Relaxed crystal structures

Li2CrO4 (R-3), relaxed in r2SCAN:
{"group": "R-3", "cell": {"a": 13.947, "c": 9.31}, "sites": [["Li", "18f", 0.0162, 0.2086, 0.0852], ["Li", "18f", 0.0183, 0.2126, 0.4172], ["Cr", "18f", 0.0134, 0.2103, 0.7503], ["O", "18f", 0.0042, 0.323, 0.7507], ["O", "18f", 0.0768, 0.2058, 0.8963], ["O", "18f", 0.0803, 0.2085, 0.6061], ["O", "18f", 0.1034, 0.216, 0.2512]]}

Li2BeCl4 (R-3), relaxed in r2SCAN:
{"group": "R-3", "cell": {"a": 17.126, "c": 11.278}, "sites": [["Li", "18f", 0.0126, 0.2061, 0.0858], ["Li", "18f", 0.0218, 0.215, 0.4197], ["Be", "18f", 0.0135, 0.2117, 0.7506], ["Cl", "18f", 0.0043, 0.3254, 0.7486], ["Cl", "18f", 0.076, 0.2059, 0.9003], ["Cl", "18f", 0.0825, 0.208, 0.605], ["Cl", "18f", 0.1048, 0.2198, 0.2504]]}

Li2MgCl4 (R-3), relaxed in r2SCAN:
{"group": "R-3", "cell": {"a": 17.947, "c": 11.792}, "sites": [["Li", "18f", 0.0211, 0.2134, 0.0841], ["Li", "18f", 0.0214, 0.2131, 0.4156], ["Mg", "18f", 0.0211, 0.2162, 0.7498], ["Cl", "18f", -0.0004, 0.3344, 0.7492], ["Cl", "18f", 0.0937, 0.2156, 0.9153], ["Cl", "18f", 0.0927, 0.2138, 0.5847], ["Cl", "18f", 0.0937, 0.211, 0.2495]]}

Li2BeBrCl3 (R-3), relaxed in r2SCAN:
{"group": "R-3", "cell": {"a": 17.545, "c": 11.375}, "sites": [["Li", "18f", 0.0133, 0.1993, 0.0862], ["Li", "18f", 0.0211, 0.2102, 0.4206], ["Be", "18f", 0.0121, 0.2043, 0.75], ["Br", "18f", 0.0063, 0.3271, 0.7494], ["Cl", "18f", 0.0709, 0.1957, 0.8988], ["Cl", "18f", 0.0784, 0.1999, 0.6054], ["Cl", "18f", 0.1038, 0.2186, 0.2518]]}

Na2S5 (R-3), relaxed in r2SCAN:
{"group": "R-3", "cell": {"a": 19.071, "c": 11.284}, "sites": [["Na", "18f", 0.1435, -0.003, 0.8761], ["Na", "18f", 0.1505, -0.0157, 0.3777], ["S", "18f", 0.1537, -0.0034, 0.1298], ["S", "18f", 0.2471, 0.9818, 0.0633], ["S", "18f", 0.3125, 0.069, 0.941], ["S", "18f", 0.4028, 0.176, 0.0222], ["S", "18f", 0.5134, 0.1965, 0.957]]}

Na2CrO4 (R-3), relaxed in r2SCAN:
{"group": "R-3", "cell": {"a": 14.788, "c": 9.928}, "sites": [["Na", "18f", 0.0611, 0.2114, 0.0964], ["Na", "18f", 0.0337, 0.2454, 0.4244], ["Cr", "18f", 0.0429, 0.2339, 0.7517], ["O", "18f", 0.0459, 0.3382, 0.8127], ["O", "18f", 0.0637, 0.1711, 0.8726], ["O", "18f", 0.1262, 0.265, 0.6259], ["O", "18f", 0.1568, 0.2333, 0.3034]]}

NaLiBeF4 (R-3), relaxed in r2SCAN:
{"group": "R-3", "cell": {"a": 13.439, "c": 9.599}, "sites": [["Li", "18f", 0.0085, 0.2026, 0.0697], ["Na", "18f", 0.0308, 0.2065, 0.4067], ["Be", "18f", 0.001, 0.2039, 0.7667], ["F", "18f", 0.0185, 0.3245, 0.7439], ["F", "18f", 0.0678, 0.196, 0.8945], ["F", "18f", 0.0309, 0.1611, 0.6313], ["F", "18f", 0.1236, 0.2537, 0.203]]}

NaLiBeF4 (R-3), relaxed in r2SCAN:
{"group": "R-3", "cell": {"a": 13.359, "c": 9.464}, "sites": [["Na", "18f", 0.0589, 0.2131, 0.1011], ["Li", "18f", 0.0224, 0.224, 0.4439], ["Be", "18f", 0.0289, 0.2194, 0.7339], ["F", "18f", 0.0113, 0.3221, 0.7689], ["F", "18f", 0.056, 0.1745, 0.8704], ["F", "18f", 0.1192, 0.2527, 0.6118], ["F", "18f", 0.119, 0.2066, 0.3239]]}
